Relaxed crystal structures

Ca5P3H (P63/mcm), relaxed in r2SCAN:
{"group": "P6_3/mcm", "cell": {"a": 8.245, "c": 6.555}, "sites": [["Ca", "4d", "1/3", "2/3", 0], ["Ca", "6g", 0.2492, 0, 0.25], ["P", "6g", 0.6094, 0, 0.25], ["H", "2b", 0, 0, 0]]}

SrCa2PN (Pnma), relaxed in r2SCAN:
{"group": "Pnma", "cell": {"a": 6.701, "b": 10.128, "c": 6.64}, "sites": [["Sr", "4c", 0.489, 0.25, 0.0733], ["Ca", "8d", 0.2793, 0.0455, 0.721], ["P", "4c", 0.0266, 0.25, 0.9686], ["N", "4b", 0, 0, 0.5]]}

Ca2CdAsP (Cmc21), relaxed in r2SCAN:
{"group": "Cmc2_1", "cell": {"a": 4.237, "b": 16.088, "c": 7.243}, "sites": [["Ca", "4a", 0, 0.2951, 0.54], ["Ca", "4a", 0, 0.4625, 0.1814], ["Cd", "4a", 0, 0.0989, 0.3455], ["As", "4a", 0, 0.0655, -0.0273], ["P", "4a", 0, 0.3205, -0.0569]]}

Ca4Cd2AsP3 (Cm), relaxed in r2SCAN:
{"group": "Cm", "cell": {"a": 16.051, "b": 4.213, "c": 7.163, "beta": 89.76}, "sites": [["Ca", "2a", 0.298, 0, 0.54], ["Ca", "2a", 0.704, 0, 0.0405], ["Ca", "2a", 0.4626, 0, 0.1907], ["Ca", "2a", 0.5361, 0, 0.6857], ["Cd", "2a", 0.0987, 0, 0.3538], ["Cd", "2a", 0.9014, 0, 0.8465], ["As", "2a", 0.0653, 0, 0.9785], ["P", "2a", 0.9375, 0, 0.4809], ["P", "2a", 0.3211, 0, 0.9491], ["P", "2a", 0.6806, 0, 0.4506]]}
